Relaxed structures: Pm-3m HfRu(110) on Immm RbO(011)

4 cells of HfRu(110) on 3 of RbO(011), with [1-1-2] along [31-1]; the film is strained by +1.1% and −3.5% in the plane and +0.6% along its normal. The learned potential PET-MAD placed the film on the substrate, for up to three pairs of terminations. DFT then relaxed up to 6 Å on each side of the interface, with the rest of the substrate held and the rest of the film rigid, and the same atoms of each slab alone.

The interface (24 Hf, 24 O, 24 Rb and 24 Ru atoms), relaxed in r2SCAN+rVV10:
96
Lattice="-6.21 -4.6033 0 6.21 -4.6033 0 0 0 44.8" pbc="T T F"
Rb -0.013 -7.579 7.058
Rb -2.083 -2.975 7.058
Rb 2.057 -2.975 7.058
O -4.156 -4.752 7.614
O -0.016 -4.752 7.614
O 4.124 -4.752 7.614
O -4.157 -3.763 8.762
O -0.017 -3.763 8.762
O 4.123 -3.763 8.762
Rb -2.082 -5.559 9.303
Rb 2.059 -5.559 9.303
Rb -0.011 -0.956 9.303
Rb -4.14 -3.698 11.625
Rb 0 -3.698 11.625
Rb 4.14 -3.698 11.625
O -2.07 -5.503 12.162
O 2.07 -5.503 12.162
O 0 -0.9 12.162
O 0 -9.127 13.318
O -2.07 -4.524 13.318
O 2.07 -4.524 13.318
Rb 0 -6.329 13.854
Rb -2.07 -1.726 13.854
Rb 2.07 -1.725 13.854
Rb 0 -9.058 16.166
Rb -2.07 -4.454 16.166
Rb 2.07 -4.454 16.166
O 0 -6.26 16.702
O -2.07 -1.656 16.702
O 2.07 -1.656 16.702
O -4.14 -5.28 17.858
O 0 -5.28 17.858
O 4.14 -5.28 17.858
Rb 2.071 -7.068 18.338
Rb -2.075 -7.092 18.375
Rb 0.007 -2.488 18.375
Rb -4.126 -5.261 20.722
Rb 0.017 -5.161 20.758
Rb 4.156 -5.159 20.761
O -2.01 -7.025 21.114
O -0.029 -2.421 21.114
O -2.027 -5.985 22.19
O -0.011 -1.383 22.193
O 2.086 -6.14 22.384
Rb 2.086 -3.148 23.037
Rb -0.143 -7.9 23.139
Rb -1.893 -3.301 23.136
O 2.107 -6.004 23.812
Hf 2.117 -5.869 25.771
Hf -4.091 -5.835 26.288
Hf -0.971 -5.832 26.327
Hf -1.002 -1.229 26.323
Ru 0.559 -8.153 26.441
Ru -2.531 -3.548 26.441
Ru 0.549 -3.527 26.41
Ru 3.689 -3.527 26.41
Hf 2.119 -3.591 28.49
Hf -4.091 -3.487 28.515
Hf -0.989 -8.14 28.553
Ru -2.547 -5.841 28.584
Ru 0.563 -5.838 28.593
Ru 3.676 -5.838 28.592
Hf -0.982 -3.536 28.553
Ru 0.576 -1.237 28.584
Hf -4.09 -5.842 30.835
Hf -0.984 -5.839 30.848
Hf 2.12 -5.837 30.842
Hf -0.987 -1.236 30.848
Ru 0.57 -8.142 30.873
Ru -2.541 -3.539 30.873
Ru 0.571 -3.536 30.87
Ru 3.668 -3.537 30.87
Hf -0.985 -8.142 33.136
Ru -2.538 -5.84 33.136
Ru 0.567 -5.84 33.136
Ru 3.672 -5.84 33.136
Hf -4.09 -3.538 33.136
Hf -0.985 -3.538 33.136
Hf 2.12 -3.538 33.136
Ru 0.567 -1.237 33.136
Ru 0.567 -8.145 35.436
Ru -2.538 -3.541 35.436
Ru 0.567 -3.541 35.436
Ru 3.672 -3.541 35.436
Hf -4.086 -5.842 35.475
Hf -0.981 -5.842 35.475
Hf 2.124 -5.842 35.475
Hf -0.981 -1.239 35.475
Ru -2.532 -5.849 37.56
Ru 0.573 -5.849 37.56
Ru 3.678 -5.849 37.56
Ru 0.573 -1.246 37.56
Hf -0.98 -8.145 37.777
Hf -4.085 -3.541 37.777
Hf -0.98 -3.541 37.777
Hf 2.125 -3.541 37.777

The strained slab of Pm-3m HfRu(110) alone (24 Hf and 24 Ru atoms), relaxed in r2SCAN+rVV10:
48
Lattice="-6.21 -4.6033 0 6.21 -4.6033 0 0 0 25.6" pbc="T T F"
Hf -4.09 -5.834 7.057
Hf -0.985 -5.834 7.058
Hf 2.12 -5.834 7.058
Hf -0.985 -1.231 7.058
Ru 0.567 -8.137 7.232
Ru -2.538 -3.533 7.232
Ru 0.567 -3.533 7.232
Ru 3.672 -3.533 7.232
Hf -0.986 -8.136 9.343
Hf -4.091 -3.532 9.343
Hf -0.986 -3.532 9.343
Hf 2.119 -3.532 9.343
Ru -2.538 -5.834 9.375
Ru 0.567 -5.834 9.375
Ru 3.672 -5.834 9.375
Ru 0.567 -1.231 9.375
Ru 0.567 -8.136 11.674
Hf -4.091 -5.834 11.654
Hf -0.986 -5.834 11.654
Hf 2.119 -5.834 11.654
Ru -2.538 -3.532 11.674
Ru 0.567 -3.532 11.674
Ru 3.672 -3.532 11.674
Hf -0.986 -1.23 11.654
Hf -0.986 -8.135 13.944
Ru -2.538 -5.834 13.944
Ru 0.567 -5.834 13.944
Ru 3.672 -5.834 13.944
Hf -4.091 -3.532 13.944
Hf -0.986 -3.532 13.944
Hf 2.119 -3.532 13.944
Ru 0.567 -1.23 13.944
Ru 0.567 -8.138 16.243
Ru -2.538 -3.535 16.243
Ru 0.567 -3.535 16.243
Ru 3.672 -3.535 16.243
Hf -4.087 -5.836 16.283
Hf -0.982 -5.836 16.283
Hf 2.123 -5.836 16.283
Hf -0.982 -1.233 16.283
Ru -2.533 -5.843 18.368
Ru 0.572 -5.843 18.368
Ru 3.677 -5.843 18.368
Ru 0.572 -1.239 18.368
Hf -0.981 -8.138 18.585
Hf -4.086 -3.535 18.585
Hf -0.981 -3.535 18.585
Hf 2.124 -3.535 18.585
